Relaxed structures from a DFT study of these cases:
- Ni in place of one Pt atom in the top plane of the Pt(111) surface
- Ni in place of one Pt atom 2.3 Å below the Pt(111) surface
- Ni in place of one Pt atom 4.6 Å below the Pt(111) surface

They can include metastable forms, forms that only their symmetry keeps from distorting, and reference structures, such as a clean host or a free molecule. Many lattices were held, and may come from another functional. Learned potentials proposed many of the starting structures, and made any amorphous part.

A slab (1 Ni and 41 Pt atoms), relaxed in rev-vdW-DF2 with the first 14 atoms held:
42
Lattice="7.3901 0 0 -3.695 6.4 0 0 0 24.9" pbc="T T F"
Pt 4.223 0.61 5.5
Pt -0.528 1.524 5.5
Pt 2.111 2.438 5.5
Pt 4.751 3.352 5.5
Pt 0 4.267 5.5
Pt 2.639 5.181 5.5
Pt -2.112 6.095 5.5
Pt 5.807 0.305 7.781
Pt 1.056 1.219 7.781
Pt 3.695 2.133 7.781
Pt -1.056 3.048 7.781
Pt 1.584 3.962 7.781
Pt 4.223 4.876 7.781
Pt -0.528 5.79 7.781
Pt 7.389 0 10.051
Pt 2.64 0.914 10.052
Pt 5.277 1.828 10.055
Pt 0.528 2.744 10.052
Pt 3.168 3.659 10.055
Pt -1.582 4.571 10.055
Pt 1.056 5.486 10.059
Pt 4.222 0.609 12.333
Pt -0.53 1.522 12.32
Pt 2.11 2.442 12.32
Pt 4.751 3.353 12.324
Pt 0.001 4.267 12.332
Pt 2.638 5.183 12.332
Pt -2.108 6.096 12.32
Pt 5.797 0.294 14.619
Pt 1.055 1.22 14.584
Pt 3.689 2.137 14.592
Pt -1.056 3.042 14.592
Pt 1.577 3.975 14.619
Pt 4.228 4.88 14.591
Pt -0.515 5.79 14.62
Ni 1.054 5.486 16.75
Pt 2.651 0.912 16.88
Pt 5.271 1.81 16.879
Pt 0.522 2.756 16.879
Pt 3.153 3.67 16.879
Pt -1.567 4.575 16.879
Pt 3.684 6.389 16.879

A slab (1 Ni and 41 Pt atoms), relaxed in rev-vdW-DF2 with the first 14 atoms held:
42
Lattice="7.3901 0 0 -3.695 6.4 0 0 0 24.9" pbc="T T F"
Pt 4.223 0.61 5.5
Pt -0.528 1.524 5.5
Pt 2.111 2.438 5.5
Pt 4.751 3.352 5.5
Pt 0 4.267 5.5
Pt 2.639 5.181 5.5
Pt -2.112 6.095 5.5
Pt 5.807 0.305 7.781
Pt 1.056 1.219 7.781
Pt 3.695 2.133 7.781
Pt -1.056 3.048 7.781
Pt 1.584 3.962 7.781
Pt 4.223 4.876 7.781
Pt -0.528 5.79 7.781
Pt 0.528 2.743 10.047
Pt 2.641 0.912 10.051
Pt 5.276 1.827 10.051
Pt 3.168 3.66 10.063
Pt -1.586 4.57 10.063
Pt 1.057 5.488 10.051
Pt -3.693 6.398 10.062
Pt 4.223 0.61 12.328
Pt -0.535 1.535 12.312
Pt 2.106 2.427 12.312
Pt 4.739 3.373 12.345
Pt 0.013 4.268 12.312
Pt 2.664 5.181 12.344
Pt -2.123 6.075 12.344
Pt 5.839 0.298 14.569
Pt 1.064 1.186 14.562
Pt 3.687 2.164 14.569
Pt -1.088 3.059 14.561
Pt 1.609 3.986 14.561
Ni 4.223 4.877 14.556
Pt -0.549 5.768 14.569
Pt 0.53 2.743 16.822
Pt 3.184 3.681 16.813
Pt -1.609 4.573 16.813
Pt -3.68 6.376 16.812
Pt 2.646 0.918 16.853
Pt 5.281 1.824 16.853
Pt 1.053 5.488 16.852

A slab (1 Ni and 41 Pt atoms), relaxed in rev-vdW-DF2 with the first 14 atoms held:
42
Lattice="7.3901 0 0 -3.695 6.4 0 0 0 24.9" pbc="T T F"
Pt 4.223 0.61 5.5
Pt -0.528 1.524 5.5
Pt 2.111 2.438 5.5
Pt 4.751 3.352 5.5
Pt 0 4.267 5.5
Pt 2.639 5.181 5.5
Pt -2.112 6.095 5.5
Pt 5.807 0.305 7.781
Pt 1.056 1.219 7.781
Pt 3.695 2.133 7.781
Pt -1.056 3.048 7.781
Pt 1.584 3.962 7.781
Pt 4.223 4.876 7.781
Pt -0.528 5.79 7.781
Pt 7.384 0.007 10.047
Pt 2.637 0.905 10.046
Pt 0.537 2.745 10.046
Pt 5.269 1.851 10.072
Pt 3.192 3.655 10.072
Pt -1.597 4.552 10.072
Pt 1.057 5.486 10.061
Pt 4.224 0.641 12.301
Pt -0.553 1.536 12.294
Pt 2.136 2.456 12.294
Ni 4.751 3.352 12.292
Pt -0.027 4.252 12.3
Pt 2.667 5.166 12.301
Pt -2.108 6.065 12.294
Pt 1.057 1.22 14.542
Pt 3.709 2.153 14.519
Pt -1.077 3.05 14.52
Pt 4.233 4.855 14.519
Pt 5.816 0.295 14.554
Pt 1.571 3.961 14.553
Pt -0.523 5.804 14.554
Pt 5.28 1.836 16.835
Pt 3.174 3.659 16.836
Pt -1.584 4.572 16.836
Pt 0.003 0.011 16.854
Pt 2.636 0.914 16.853
Pt 0.537 2.743 16.854
Pt 1.059 5.489 16.858
